Relaxed structures: NiAl(110) on Hf-ended SrHfO3(101) (orthorhombic perovskite structure)

The metal film is strained to fit the substrate, and the learned potential PET-MAD placed it. DFT then relaxed the substrate's upper half and the film's two nearest planes, with the rest of the film rigid.

The substrate's slab alone (12 Hf, 36 O and 12 Sr atoms), relaxed in r2SCAN+rVV10:
60
Lattice="0 -8.1393 0 8.1563 0 0 0 0 29.8712" pbc="T T F"
O 6.045 -7.808 5.519
O 6.045 -4.402 5.519
O 2.281 -3.724 5.5
O 2.281 -0.348 5.5
Sr 0.369 -2.035 5.574
Sr 4.061 -2.036 5.59
Sr 4.154 -6.105 5.717
Sr 7.92 -6.105 5.688
O 1.788 -6.105 7.154
O 0.062 -3.698 7.348
O 0.062 -0.373 7.348
O 5.749 -2.035 7.35
Hf 2.1 -8.119 7.498
Hf 2.1 -4.091 7.498
Hf 6.171 -4.058 7.513
Hf 6.171 -0.013 7.513
O 4.136 -7.763 7.739
O 4.136 -4.447 7.739
O 6.572 -6.105 7.791
O 2.399 -2.035 7.832
Sr 0.141 -2.035 9.475
Sr 4.247 -2.035 9.549
O 1.866 -7.838 9.585
O 1.866 -4.372 9.585
O 6.409 -3.755 9.592
O 6.409 -0.316 9.592
Sr 4.013 -6.105 9.701
Sr 8.139 -6.105 9.743
O 5.948 -6.104 11.267
O 4.13 -3.784 11.392
O 1.767 -2.034 11.365
O 4.131 -0.284 11.391
Hf 2.083 -4.062 11.611
Hf 6.18 -4.064 11.605
Hf 2.083 -0.006 11.611
Hf 6.18 -0.004 11.605
O 0.053 -7.83 11.862
O 2.426 -6.104 11.901
O 0.053 -4.377 11.862
O 6.386 -2.034 12.009
O 5.926 -7.823 13.66
O 5.925 -4.379 13.66
O 2.293 -3.724 13.673
Sr 4.248 -2.034 13.676
O 2.293 -0.345 13.673
Sr 0.015 -6.103 13.838
Sr 0.102 -2.034 13.752
Sr 4.054 -6.103 13.876
O 2.031 -6.103 15.45
O 0.045 -4.026 15.396
O 6.149 -2.033 15.4
O 0.045 -0.04 15.395
Hf 6.145 -8.102 15.587
Hf 6.145 -4.102 15.588
Hf 2.103 -4.004 15.608
Hf 2.103 -0.063 15.608
O 4.123 -8.089 15.781
O 4.123 -4.116 15.782
O 6.286 -6.102 15.916
O 2.034 -2.033 16.039

The strained film alone (24 Al and 24 Ni atoms), relaxed in r2SCAN+rVV10:
48
Lattice="0 -8.1393 0 8.1563 0 0 0 0 29.8712" pbc="T T F"
Al 0.338 -4.988 17.929
Al 3.057 -4.988 17.929
Al 5.776 -4.988 17.929
Al 0.338 -0.919 17.929
Al 3.057 -0.919 17.929
Al 5.776 -0.919 17.929
Ni 1.697 -7.023 18.129
Ni 4.416 -7.023 18.129
Ni 7.135 -7.023 18.129
Ni 1.697 -2.954 18.129
Ni 4.416 -2.954 18.129
Ni 7.135 -2.954 18.129
Al 0.338 -7.025 20.087
Al 3.057 -7.025 20.087
Al 5.776 -7.025 20.087
Ni 1.697 -4.99 20.105
Ni 4.416 -4.99 20.105
Ni 7.135 -4.99 20.105
Al 0.338 -2.955 20.087
Al 3.057 -2.955 20.087
Al 5.776 -2.955 20.087
Ni 1.697 -0.92 20.105
Ni 4.416 -0.92 20.105
Ni 7.135 -0.92 20.105
Ni 1.698 -7.026 22.148
Ni 4.416 -7.026 22.148
Ni 7.135 -7.026 22.148
Al 0.338 -4.991 22.148
Al 3.057 -4.991 22.148
Al 5.776 -4.991 22.148
Ni 1.698 -2.956 22.148
Ni 4.416 -2.956 22.148
Ni 7.135 -2.956 22.148
Al 0.338 -0.921 22.148
Al 3.057 -0.921 22.148
Al 5.776 -0.921 22.148
Al 0.338 -7.026 24.169
Al 3.057 -7.026 24.169
Al 5.776 -7.026 24.169
Ni 1.698 -4.991 24.169
Ni 4.416 -4.991 24.169
Ni 7.135 -4.991 24.169
Al 0.338 -2.956 24.169
Al 3.057 -2.956 24.169
Al 5.776 -2.956 24.169
Ni 1.698 -0.921 24.169
Ni 4.416 -0.921 24.169
Ni 7.135 -0.921 24.169
